Relaxed crystal structures

La2GeSe (I41/amd), relaxed in r2SCAN:
{"group": "I4_1/amd", "origin": 2, "cell": {"a": 6.186, "c": 12.493}, "sites": [["Ge", "4a", 0, 0.75, 0.125], ["Se", "4b", 0, 0.25, 0.375], ["La", "8e", 0, 0.25, 0.1213]]}

Ac2SiSe (I41/amd), relaxed in r2SCAN:
{"group": "I4_1/amd", "origin": 2, "cell": {"a": 6.418, "c": 12.995}, "sites": [["Si", "4a", 0, 0.75, 0.125], ["Se", "4b", 0, 0.25, 0.375], ["Ac", "8e", 0, 0.25, 0.1193]]}

Ba2PtSe (R-3m), relaxed in r2SCAN:
{"group": "R-3m", "cell": {"a": 4.61, "c": 22.674}, "sites": [["Pt", "3a", 0, 0, 0], ["Se", "3b", 0, 0, 0.5], ["Ba", "6c", 0, 0, 0.2524]]}

La2OsSe (R-3m), relaxed in r2SCAN:
{"group": "R-3m", "cell": {"a": 4.254, "c": 21.357}, "sites": [["Os", "3a", 0, 0, 0], ["Se", "3b", 0, 0, 0.5], ["La", "6c", 0, 0, 0.2598]]}

Ba2PdSe (R-3m), relaxed in r2SCANh:
{"group": "R-3m", "cell": {"a": 4.643, "c": 23.015}, "sites": [["Pd", "3a", 0, 0, 0], ["Se", "3b", 0, 0, 0.5], ["Ba", "6c", 0, 0, 0.2507]]}

Ca2PdSe (R-3m), relaxed in r2SCANh:
{"group": "R-3m", "cell": {"a": 4.138, "c": 20.819}, "sites": [["Pd", "3a", 0, 0, 0], ["Se", "3b", 0, 0, 0.5], ["Ca", "6c", 0, 0, 0.2496]]}

Sr2PdSe (I41/amd), relaxed in r2SCAN:
{"group": "I4_1/amd", "origin": 2, "cell": {"a": 6.243, "c": 12.502}, "sites": [["Pd", "4a", 0, 0.75, 0.125], ["Se", "4b", 0, 0.25, 0.375], ["Sr", "8e", 0, 0.25, 0.1257]]}

Sr2PdSe (R-3m), relaxed in r2SCAN:
{"group": "R-3m", "cell": {"a": 4.386, "c": 21.916}, "sites": [["Pd", "3a", 0, 0, 0], ["Se", "3b", 0, 0, 0.5], ["Sr", "6c", 0, 0, 0.25]]}

Sr2PdSe (R-3m), relaxed in r2SCANh:
{"group": "R-3m", "cell": {"a": 4.386, "c": 21.916}, "sites": [["Pd", "3a", 0, 0, 0], ["Se", "3b", 0, 0, 0.5], ["Sr", "6c", 0, 0, 0.25]]}

OsSb2Se (P21/c), relaxed in PBEsol:
{"group": "P2_1/n", "cell": {"a": 9.022, "b": 9.298, "c": 8.92, "beta": 89.94}, "sites": [["Os", "4e", 0.2459, 0.2486, 0.2448], ["Os", "4e", 0.7534, 0.2507, 0.2554], ["Se", "4e", -0.0007, 0.3405, 0.1531], ["Sb", "4e", -0.0012, 0.3235, 0.8498], ["Se", "4e", 0.3422, 0.1502, 0.0001], ["Sb", "4e", 0.3335, 0.8466, -0.0006], ["Sb", "4e", 0.1543, -0.0009, 0.339], ["Sb", "4e", 0.8453, -0.0011, 0.3391]]}

OsAs2Se (P21/c), relaxed in PBEsol:
{"group": "P2_1/n", "cell": {"a": 8.524, "b": 8.588, "c": 8.489, "beta": 89.9}, "sites": [["Os", "4e", 0.2508, 0.2505, 0.2527], ["Os", "4e", 0.748, 0.248, 0.2512], ["Se", "4e", 0.0006, 0.3477, 0.1449], ["As", "4e", 0, 0.3252, 0.8498], ["Se", "4e", 0.3486, 0.1444, 0.0008], ["As", "4e", 0.331, 0.8476, -0.0014], ["As", "4e", 0.1454, 0.0008, 0.3486], ["As", "4e", 0.8545, -0.0002, 0.3484]]}

OsAs2Se (P21/c), relaxed in r2SCAN:
{"group": "P2_1/n", "cell": {"a": 8.575, "b": 8.648, "c": 8.519, "beta": 89.88}, "sites": [["Os", "4e", 0.252, 0.2507, 0.2545], ["Os", "4e", 0.7465, 0.2472, 0.251], ["Se", "4e", 0.001, 0.3459, 0.1437], ["As", "4e", 0.0002, 0.3198, 0.8516], ["Se", "4e", 0.3483, 0.143, 0.0011], ["As", "4e", 0.3291, 0.8487, -0.0018], ["As", "4e", 0.1448, 0.0012, 0.3488], ["As", "4e", 0.8551, 0.0001, 0.3487]]}

OsAs2Se (P1), relaxed in r2SCAN:
{"group": "P1", "cell": {"a": 8.547, "b": 8.608, "c": 8.56, "alpha": 90, "beta": 89.95, "gamma": 90.06}, "sites": [["Os", "1a", 0.25, 0.25, 0.25], ["Os", "1a", 0.7466, 0.251, 0.2468], ["Os", "1a", 0.247, 0.7511, 0.2436], ["Os", "1a", 0.2485, 0.2527, 0.7483], ["Os", "1a", 0.752, 0.7466, 0.2446], ["Os", "1a", 0.7526, 0.2482, 0.7492], ["Os", "1a", 0.2547, 0.7515, 0.7453], ["Os", "1a", 0.7489, 0.7526, 0.7421], ["Se", "1a", -0.0002, 0.3483, 0.1395], ["Se", "1a", 0, 0.6546, 0.8526], ["As", "1a", 0.0009, 0.3228, 0.8459], ["As", "1a", -0.0002, 0.677, 0.1448], ["As", "1a", 0.5007, 0.8258, 0.6458], ["As", "1a", 0.4989, 0.1801, 0.3469], ["Se", "1a", 0.4996, 0.8476, 0.3521], ["Se", "1a", 0.5007, 0.1539, 0.6389], ["Se", "1a", 0.3469, 0.1428, -0.0024], ["As", "1a", 0.3455, 0.847, -0.0043], ["As", "1a", 0.6627, 0.1423, -0.0016], ["As", "1a", 0.6502, 0.8541, -0.0038], ["Se", "1a", 0.1534, 0.6428, 0.4959], ["As", "1a", 0.1544, 0.3472, 0.4981], ["As", "1a", 0.8371, 0.6426, 0.4957], ["As", "1a", 0.8499, 0.3545, 0.4981], ["As", "1a", 0.1503, 0.0009, 0.3451], ["Se", "1a", 0.8548, 0.001, 0.3453], ["As", "1a", 0.1459, -0.0004, 0.6499], ["As", "1a", 0.8554, -0.0008, 0.666], ["Se", "1a", 0.6451, 0.499, 0.8453], ["As", "1a", 0.3497, 0.5001, 0.8449], ["As", "1a", 0.6449, 0.5006, 0.166], ["As", "1a", 0.3542, 0.5014, 0.1497]]}

OsAs2Se (Pnnm), relaxed in r2SCAN:
{"group": "Pnnm", "cell": {"a": 5.374, "b": 6.294, "c": 8.812}, "sites": [["Os", "4e", 0, 0, 0.3403], ["Se", "4g", 0.173, 0.3649, 0], ["As", "8h", 0.1795, 0.3713, 0.3546]]}
